Relaxed structures: Fm-3m CsF(100) on Pm-3m BaSnO3(100)

5 cells of CsF(100) on 5 of BaSnO3(100), with [03-1] along [012]; the film is strained by −2.0% and −2.0% in the plane and +1.1% along its normal. The learned potential PET-MAD placed the film on the substrate, for up to three pairs of terminations. DFT then relaxed up to 6 Å on each side of the interface, with the rest of the substrate held and the rest of the film rigid, and the same atoms of each slab alone.

The interface (25 Ba, 35 Cs, 35 F, 75 O and 25 Sn atoms), relaxed in r2SCAN+rVV10:
195
Lattice="4.1233 8.2465 0 -8.2465 4.1233 0 0 0 53.76" pbc="T T F"
O -2.065 2.06 6.85
O -6.188 6.183 6.85
O -2.065 6.183 6.85
O 2.059 6.183 6.85
O -2.065 10.307 6.85
Ba -8.245 4.122 6.974
Ba -4.122 4.122 6.974
Ba 0.001 4.122 6.974
Ba -4.122 8.245 6.974
Ba 0.001 8.245 6.974
Sn -2.063 2.059 8.889
O 0 2.06 8.91
O -6.184 4.122 8.91
O -2.061 4.122 8.91
Sn -6.186 6.183 8.889
O -4.123 6.183 8.91
Sn -2.063 6.183 8.889
O 0 6.183 8.91
Sn 2.061 6.183 8.889
O -6.184 8.245 8.91
O -2.061 8.245 8.91
O 2.062 8.245 8.91
O -4.123 10.307 8.91
Sn -2.063 10.306 8.889
O 0 10.307 8.91
O -2.063 2.062 10.96
Ba -4.126 4.12 10.989
Ba -0.003 4.12 10.989
O -6.186 6.185 10.96
O -2.063 6.185 10.96
O 2.061 6.185 10.96
Ba -4.126 8.244 10.989
Ba -0.002 8.244 10.989
Ba 4.121 8.244 10.989
O -2.063 10.309 10.96
O -4.123 2.062 13.023
Sn -2.062 2.062 13.023
O 0 2.062 13.023
O -6.185 4.123 13.023
O -2.062 4.123 13.023
O 2.062 4.123 13.023
Sn -6.185 6.185 13.023
O -4.123 6.185 13.023
Sn -2.062 6.185 13.023
O 0 6.185 13.023
Sn 2.062 6.185 13.023
O -2.062 8.247 13.023
O 2.062 8.246 13.023
O -4.123 10.308 13.023
Sn -2.062 10.308 13.023
Ba 0 0 15.085
O -2.062 2.062 15.085
Ba -4.123 4.123 15.085
Ba 0 4.123 15.085
O -6.185 6.185 15.085
O -2.062 6.185 15.085
O 2.062 6.185 15.085
Ba -4.123 8.246 15.085
Ba 0 8.246 15.085
O -2.062 10.308 15.085
O -4.123 2.062 17.146
Sn -2.062 2.062 17.146
O 0 2.062 17.146
O -6.185 4.123 17.146
O -2.062 4.123 17.146
O 2.062 4.123 17.146
Sn -6.185 6.185 17.146
O -4.123 6.185 17.146
Sn -2.062 6.185 17.146
O 0 6.185 17.146
Sn 2.062 6.185 17.146
O -2.062 8.247 17.146
O 2.062 8.246 17.146
O -4.123 10.308 17.146
Sn -2.062 10.308 17.146
Ba 0 0 19.208
O -2.062 2.062 19.208
Ba -4.123 4.123 19.208
Ba 0 4.123 19.208
O -6.185 6.185 19.208
O -2.062 6.185 19.208
O 2.062 6.185 19.208
Ba -4.123 8.246 19.208
Ba 0 8.246 19.208
O -2.062 10.308 19.208
O -6.183 4.133 21.236
Sn 2.062 6.172 21.244
O -6.189 8.234 21.247
O -4.125 10.307 21.236
Sn -2.064 10.32 21.244
O -4.122 2.063 21.281
Sn -2.067 2.061 21.284
O -0.009 2.056 21.284
O -2.063 4.122 21.291
Sn -6.186 6.183 21.25
O -4.116 6.189 21.284
Sn -2.057 6.184 21.284
O -0.001 6.182 21.277
O -2.058 8.248 21.293
O 2.059 8.245 21.29
O 2.094 6.129 23.274
O -6.19 6.168 23.303
Ba -4.102 8.213 23.344
O -2.099 10.384 23.274
Ba -0.03 0.029 23.351
O -2.061 2.083 23.386
Ba -4.074 4.126 23.41
Ba -0.049 4.115 23.413
O -2.06 6.156 23.381
Ba 0.001 8.246 23.38
Sn -6.185 6.175 25.293
Sn 2.081 6.168 25.255
O 2.083 8.206 25.317
O -2.086 8.285 25.283
Sn -2.088 10.318 25.253
O 0.024 2.049 25.433
O -4.149 6.202 25.414
O 0.051 6.191 25.369
O -6.15 8.241 25.436
O -4.127 10.284 25.396
O -0.054 10.303 25.371
Sn -2.09 2.041 25.468
O -6.227 4.115 25.48
O -2.064 4.124 25.494
Sn -2.036 6.206 25.46
F -2.256 1.732 27.507
F -1.882 6.576 27.481
Cs -4.552 7.718 28.2
Cs -7.767 5.032 28.365
Cs 1.155 6.736 28.561
Cs -1.183 10.225 28.594
Cs -2.03 4.184 28.789
F -4.117 10.493 28.912
F 0.875 3.954 28.961
F -4.93 4.717 28.972
F -1.189 9.964 31.532
F 1.16 6.841 31.558
F 0.33 0.983 31.749
Cs 0.9 3.855 31.741
Cs -4.144 10.454 31.718
Cs -2.455 1.416 31.816
F -2.072 4.265 31.806
Cs -5.032 4.714 31.757
Cs -1.704 7.119 31.779
F -4.477 7.571 31.81
Cs 0.397 0.974 34.751
F -2.489 1.387 34.751
F 0.81 3.861 34.751
Cs -2.076 4.273 34.751
F -4.963 4.685 34.751
Cs 1.222 6.747 34.751
F -1.664 7.159 34.751
Cs -4.55 7.572 34.751
Cs -1.252 10.046 34.751
F -4.138 10.458 34.751
F 0.397 0.974 37.76
Cs -2.489 1.387 37.76
Cs 0.81 3.861 37.76
F -2.076 4.273 37.76
Cs -4.963 4.685 37.76
F 1.222 6.747 37.76
Cs -1.664 7.159 37.76
F -4.55 7.572 37.76
F -1.252 10.046 37.76
Cs -4.138 10.458 37.76
Cs 0.397 0.974 40.769
F -2.489 1.387 40.769
F 0.81 3.861 40.769
Cs -2.076 4.273 40.769
F -4.963 4.685 40.769
Cs 1.222 6.747 40.769
F -1.664 7.159 40.769
Cs -4.55 7.572 40.769
Cs -1.252 10.046 40.769
F -4.138 10.458 40.769
Cs -2.482 1.394 43.786
Cs 0.817 3.868 43.786
Cs -4.956 4.692 43.786
Cs -1.657 7.166 43.786
Cs -4.131 10.465 43.786
F 0.398 0.983 43.864
F -2.076 4.281 43.864
F 1.223 6.755 43.864
F -4.55 7.58 43.864
F -1.251 10.054 43.864
F -2.493 1.387 46.706
F 0.806 3.861 46.706
F -4.967 4.685 46.706
F -1.668 7.159 46.706
F -4.142 10.458 46.706
Cs 0.397 0.974 46.835
Cs -2.077 4.273 46.835
Cs 1.222 6.747 46.835
Cs -4.551 7.572 46.835
Cs -1.252 10.046 46.835

The strained slab of Fm-3m CsF(100) alone (35 Cs and 35 F atoms), relaxed in r2SCAN+rVV10:
70
Lattice="4.1233 8.2465 0 -8.2465 4.1233 0 0 0 32" pbc="T T F"
Cs 0.39 0.966 6.907
Cs -2.083 4.262 6.923
Cs 1.217 6.743 6.939
Cs -4.559 7.564 6.906
Cs -1.26 10.04 6.915
F 0.803 3.854 7.048
F -1.674 7.148 7.046
F -2.502 1.38 7.053
F -4.972 4.681 7.051
F -4.145 10.455 7.056
F 0.366 0.949 9.891
F -2.105 4.253 9.903
F 1.187 6.726 9.911
F -4.582 7.55 9.894
F -1.281 10.027 9.895
Cs -2.511 1.364 9.989
Cs 0.789 3.837 9.987
Cs -4.989 4.663 9.993
Cs -1.687 7.132 9.979
Cs -4.156 10.431 9.995
Cs 0.391 0.955 13.009
F -2.496 1.368 13.009
F 0.803 3.842 13.009
Cs -2.083 4.254 13.009
F -4.969 4.666 13.009
Cs 1.216 6.728 13.009
F -1.671 7.14 13.009
Cs -4.557 7.553 13.009
Cs -1.258 10.027 13.009
F -4.145 10.439 13.009
F 0.391 0.955 16.018
Cs -2.496 1.368 16.018
Cs 0.803 3.842 16.018
F -2.083 4.254 16.018
Cs -4.969 4.666 16.018
F 1.216 6.728 16.018
Cs -1.671 7.14 16.018
F -4.557 7.553 16.018
F -1.258 10.027 16.018
Cs -4.145 10.439 16.018
Cs 0.391 0.955 19.027
F -2.496 1.368 19.027
F 0.803 3.842 19.027
Cs -2.083 4.254 19.027
F -4.969 4.666 19.027
Cs 1.216 6.728 19.027
F -1.671 7.14 19.027
Cs -4.557 7.553 19.027
Cs -1.258 10.027 19.027
F -4.145 10.439 19.027
Cs -2.488 1.375 22.044
Cs 0.81 3.849 22.044
Cs -4.962 4.673 22.044
Cs -1.663 7.147 22.044
Cs -4.138 10.446 22.044
F 0.391 0.963 22.122
F -2.083 4.262 22.122
F 1.216 6.736 22.122
F -4.557 7.561 22.122
F -1.258 10.035 22.122
F -2.499 1.367 24.965
F 0.799 3.841 24.965
F -4.973 4.666 24.965
F -1.675 7.14 24.965
F -4.149 10.439 24.965
Cs 0.39 0.955 25.094
Cs -2.084 4.254 25.094
Cs 1.215 6.728 25.094
Cs -4.558 7.552 25.094
Cs -1.259 10.026 25.094

The interface (25 Ba, 35 Cs, 35 F, 75 O and 25 Sn atoms), relaxed in r2SCAN+rVV10:
195
Lattice="4.1233 8.2465 0 -8.2465 4.1233 0 0 0 53.76" pbc="T T F"
Sn -2.063 2.06 6.987
O -0.001 2.059 6.969
O -6.182 4.122 6.969
O -2.059 4.122 6.969
Sn -6.187 6.184 6.987
O -4.124 6.182 6.969
Sn -2.063 6.184 6.987
O -0.001 6.182 6.969
Sn 2.06 6.184 6.987
O -6.182 8.245 6.969
O -2.059 8.245 6.969
O 2.064 8.245 6.969
O -4.124 10.306 6.969
Sn -2.063 10.307 6.987
O -0.001 10.306 6.969
O -2.062 2.061 9.013
Ba -4.125 4.12 8.96
Ba -0.002 4.12 8.96
O -6.185 6.184 9.013
O -2.062 6.184 9.013
O 2.062 6.184 9.013
Ba -4.125 8.243 8.96
Ba -0.002 8.243 8.96
Ba 4.122 8.243 8.96
O -2.062 10.307 9.013
O -4.123 2.061 11.069
Sn -2.061 2.06 11.075
O 0.001 2.061 11.069
O -6.183 4.122 11.07
O -2.059 4.122 11.07
Sn -6.184 6.183 11.075
O -4.123 6.184 11.069
Sn -2.061 6.183 11.075
O 0.001 6.184 11.069
Sn 2.062 6.183 11.075
O -6.183 8.245 11.07
O -2.059 8.245 11.07
O 2.064 8.245 11.07
O -4.122 10.308 11.069
Sn -2.061 10.306 11.075
Ba 0 0 13.13
O -2.062 2.062 13.13
Ba -4.123 4.123 13.13
Ba 0 4.123 13.13
O -6.185 6.185 13.13
O -2.062 6.185 13.13
O 2.062 6.185 13.13
Ba -4.123 8.246 13.13
Ba 0 8.246 13.13
O -2.062 10.308 13.13
O -4.123 2.062 15.191
Sn -2.062 2.062 15.191
O 0 2.062 15.191
O -6.185 4.123 15.191
O -2.062 4.123 15.191
O 2.062 4.123 15.191
Sn -6.185 6.185 15.191
O -4.123 6.185 15.191
Sn -2.062 6.185 15.191
O 0 6.185 15.191
Sn 2.062 6.185 15.191
O -2.062 8.247 15.191
O 2.062 8.246 15.191
O -4.123 10.308 15.191
Sn -2.062 10.308 15.191
Ba 0 0 17.253
O -2.062 2.062 17.253
Ba -4.123 4.123 17.253
Ba 0 4.123 17.253
O -6.185 6.185 17.253
O -2.062 6.185 17.253
O 2.062 6.185 17.253
Ba -4.123 8.246 17.253
Ba 0 8.246 17.253
O -2.062 10.308 17.253
O -4.123 2.062 19.315
Sn -2.062 2.062 19.315
O 0 2.062 19.315
O -6.185 4.123 19.315
O -2.062 4.123 19.315
O 2.062 4.123 19.315
Sn -6.185 6.185 19.315
O -4.123 6.185 19.315
Sn -2.062 6.185 19.315
O 0 6.185 19.315
Sn 2.062 6.185 19.315
O -2.062 8.247 19.315
O 2.062 8.246 19.315
O -4.123 10.308 19.315
Sn -2.062 10.308 19.315
Ba -0.004 0.007 21.35
Ba -4.117 8.243 21.347
O -2.062 2.064 21.376
Ba -4.115 4.122 21.363
Ba -0.009 4.121 21.363
O -6.182 6.188 21.373
O -2.061 6.186 21.377
O 2.061 6.182 21.373
Ba 0.002 8.251 21.353
O -2.061 10.308 21.374
O 0.003 2.055 23.408
O -6.188 4.119 23.427
O -2.065 4.126 23.412
Sn -6.189 6.181 23.445
O -4.129 6.2 23.421
O -0.001 6.198 23.434
Sn 2.052 6.191 23.442
O -2.064 8.244 23.419
O -6.178 8.253 23.436
O 2.067 8.25 23.413
O -4.119 10.308 23.424
Sn -2.042 10.314 23.448
O 0.005 10.29 23.421
Sn -2.061 2.08 23.471
Sn -2.06 6.166 23.463
Ba -0.026 8.24 25.323
Ba 4.091 8.207 25.308
Ba -4.099 8.28 25.279
Ba 0.105 4.078 25.439
Ba -4.163 4.209 25.444
O -2.034 2.055 25.502
O -6.203 6.176 25.484
O -2.09 6.189 25.5
O 2.065 6.222 25.491
O -2.042 10.282 25.495
F 0.963 3.979 28.178
F -4.629 4.715 28.203
Cs 1.549 6.814 28.503
Cs -1.031 10.118 28.516
Cs -1.844 4.369 28.626
Cs -7.512 5.276 28.644
F -3.879 10.545 28.702
F -1.398 7.294 28.802
Cs -4.29 7.588 28.774
F -2.169 1.436 28.906
Cs 1.038 3.965 31.638
F -1.806 4.37 31.631
Cs -4.654 4.725 31.65
F -7.5 5.214 31.609
F -4.326 7.625 31.631
F -0.99 10.164 31.639
Cs -3.866 10.562 31.63
Cs -2.216 1.426 31.684
F 1.505 6.774 31.653
Cs -1.357 7.285 31.665
F -2.203 1.467 34.652
F 1.096 3.941 34.652
Cs -1.79 4.353 34.652
F -4.677 4.765 34.652
Cs -7.563 5.178 34.652
Cs 1.508 6.827 34.652
F -1.378 7.239 34.652
Cs -4.264 7.652 34.652
Cs -0.966 10.126 34.652
F -3.852 10.538 34.652
Cs -2.203 1.467 37.661
Cs 1.096 3.941 37.661
F -1.79 4.353 37.661
Cs -4.677 4.765 37.661
F -7.563 5.178 37.661
F 1.508 6.827 37.661
Cs -1.378 7.239 37.661
F -4.264 7.652 37.661
F -0.966 10.126 37.661
Cs -3.852 10.538 37.661
F -2.203 1.467 40.67
F 1.096 3.941 40.67
Cs -1.79 4.353 40.67
F -4.677 4.765 40.67
Cs -7.563 5.178 40.67
Cs 1.508 6.827 40.67
F -1.378 7.239 40.67
Cs -4.264 7.652 40.67
Cs -0.966 10.126 40.67
F -3.852 10.538 40.67
Cs -2.196 1.474 43.688
Cs 1.103 3.948 43.688
Cs -4.669 4.772 43.688
Cs -1.371 7.246 43.688
Cs -3.845 10.545 43.688
F -1.79 4.361 43.765
F -7.563 5.186 43.765
F 1.509 6.835 43.765
F -4.264 7.66 43.765
F -0.965 10.134 43.765
F -2.207 1.467 46.608
F 1.092 3.941 46.608
F -4.681 4.765 46.608
F -1.382 7.239 46.608
F -3.856 10.538 46.608
Cs -1.791 4.353 46.737
Cs -7.564 5.178 46.737
Cs 1.508 6.827 46.737
Cs -4.265 7.652 46.737
Cs -0.966 10.126 46.737
